Relaxed surfaces of PbI2 (P-3m1)

Miller indices refer to the conventional cell with roughly a = 4.6 Å, c = 7.0 Å. A slab's termination, or an adsorbate's site, needn't be the most stable one. Unless it was free, the lattice is the bulk crystal's, which may come from another functional.

A (0001) slab (4 I and 2 Pb atoms), relaxed in r2SCAN+rVV10:
6
Lattice="4.5606 0 0 -2.2803 3.9496 0 0 0 25.2347" pbc="T T F"
I 2.28 1.317 7.21
Pb 0 0 9.091
I 0 2.633 10.972
I 2.28 1.317 14.263
Pb 0 0 16.144
I 0 2.633 18.025

A (01-13) slab (16 I and 8 Pb atoms), relaxed in r2SCAN+rVV10:
24
Lattice="4.5606 0 0 -2.2803 13.789 0 0 0 30.4468" pbc="T T F"
I 2.28 2.121 7.227
Pb 2.28 13.715 8.305
I 0 11.741 9.092
I 0 5.53 9.208
Pb 2.28 3.444 10.086
I 0 1.277 11.059
I 2.28 8.87 11.251
Pb 0 6.79 12.217
I 2.28 4.677 13.119
I 0 12.286 13.278
Pb 2.28 10.193 14.203
I 0 8.096 15.167
I 0 1.872 15.28
Pb 0 13.564 16.244
I 2.28 11.471 17.169
I 2.28 5.291 17.328
Pb 0 3.178 18.23
I 2.28 1.098 19.196
I 0 8.691 19.388
Pb 2.28 6.525 20.36
I 0 4.439 21.239
I 2.28 12.017 21.355
Pb 0 10.042 22.142
I 2.28 7.848 23.22

A (10-13) slab (16 I and 8 Pb atoms), relaxed in r2SCAN+rVV10:
24
Lattice="4.5606 0 0 2.2803 13.789 0 0 0 33.1403" pbc="T T F"
I 4.561 0.412 7.364
I 4.561 10.962 9.281
Pb 2.281 0.238 9.465
I 2.281 7.424 11.175
Pb 2.281 10.698 11.622
I 4.561 0.02 11.916
I 4.561 3.968 13.162
Pb 4.561 7.188 13.451
I 4.561 10.407 13.873
I 2.28 0.551 15.387
Pb 2.281 3.791 15.477
I 2.281 7.011 15.749
I 2.28 11.025 17.391
Pb 4.56 0.456 17.663
I 4.561 3.696 17.754
I 4.56 7.629 19.267
Pb 4.56 10.848 19.69
I 2.28 0.279 19.978
I 2.28 4.227 21.224
Pb 2.28 7.338 21.518
I 2.28 10.612 21.965
Pb 4.56 4.009 23.676
I 4.56 7.074 23.859
I 2.28 3.835 25.777

A (01-12) slab (12 I and 6 Pb atoms), relaxed in r2SCAN+rVV10:
18
Lattice="4.5606 0 0 0 10.5895 0 0 0 28.625" pbc="T T F"
I 2.28 2.266 7.236
Pb 0 10.494 7.884
I 2.28 8.397 8.245
I 0 5.211 9.823
Pb 2.28 3.01 10.293
I 0 0.694 10.846
I 2.28 8.126 12.479
Pb 0 5.887 13.015
I 2.28 3.654 13.518
I 0 0.487 15.107
Pb 2.28 8.844 15.61
I 0 6.605 16.146
I 2.28 3.448 17.779
Pb 0 1.132 18.332
I 2.28 9.52 18.802
I 0 6.334 20.38
Pb 2.28 4.238 20.741
I 0 1.875 21.389

A (0001) slab (6 I and 3 Pb atoms), relaxed in r2SCAN+rVV10 with the first 3 atoms held:
9
Lattice="4.5606 0 0 -2.2803 3.9496 0 0 0 32.2874" pbc="T T F"
I 2.28 1.317 14.263
Pb 0 0 16.144
I 0 2.633 18.025
I 2.28 1.317 7.21
Pb 0 0 9.091
I 0 2.633 10.972
I 2.28 1.317 21.315
Pb 0 0 23.196
I 0 2.633 25.077
